Relaxed crystal structures

K2IrH6 (Fm-3m), relaxed in r2SCAN:
{"group": "Fm-3m", "cell": {"a": 8.184}, "sites": [["K", "8c", 0.25, 0.25, 0.25], ["Ir", "4a", 0, 0, 0], ["H", "24e", 0.2052, 0, 0]]}

K2PtH6 (Fm-3m), relaxed in r2SCAN:
{"group": "Fm-3m", "cell": {"a": 8.114}, "sites": [["K", "8c", 0.25, 0.25, 0.25], ["Pt", "4a", 0, 0, 0], ["H", "24e", 0.2021, 0, 0]]}

K2LiAlH6 (Fm-3m), relaxed in r2SCAN:
{"group": "Fm-3m", "cell": {"a": 7.778}, "sites": [["K", "8c", 0.25, 0.25, 0.25], ["Al", "4a", 0, 0, 0], ["Li", "4b", 0.5, 0.5, 0.5], ["H", "24e", 0.2281, 0, 0]]}

K2MgFeH6 (Fm-3m), relaxed in r2SCAN:
{"group": "Fm-3m", "cell": {"a": 7.553}, "sites": [["K", "8c", 0.25, 0.25, 0.25], ["Fe", "4a", 0, 0, 0], ["Mg", "4b", 0.5, 0.5, 0.5], ["H", "24e", 0.2268, 0, 0]]}

K2MgFeH6 (Fm-3m), no spin, relaxed in r2SCAN:
{"group": "Fm-3m", "cell": {"a": 7.553}, "sites": [["K", "8c", 0.25, 0.25, 0.25], ["Fe", "4a", 0, 0, 0], ["Mg", "4b", 0.5, 0.5, 0.5], ["H", "24e", 0.2268, 0, 0]]}

K2LiCoH6 (Fm-3m), relaxed in r2SCAN:
{"group": "Fm-3m", "cell": {"a": 7.635}, "sites": [["K", "8c", 0.25, 0.25, 0.25], ["Co", "4a", 0, 0, 0], ["Li", "4b", 0.5, 0.5, 0.5], ["H", "24e", 0.2072, 0, 0]]}

KCaNi2H6 (Fm-3m), relaxed in r2SCAN:
{"group": "Fm-3m", "cell": {"a": 7.1}, "sites": [["K", "4a", 0, 0, 0], ["Ca", "4b", 0.5, 0.5, 0.5], ["Ni", "8c", 0.25, 0.25, 0.25], ["H", "24d", 0, 0.25, 0.25]]}

K2LiFeH6 (Fm-3m), relaxed in r2SCAN:
{"group": "Fm-3m", "cell": {"a": 7.705}, "sites": [["K", "8c", 0.25, 0.25, 0.25], ["Fe", "4a", 0, 0, 0], ["Li", "4b", 0.5, 0.5, 0.5], ["H", "24e", 0.212, 0, 0]]}
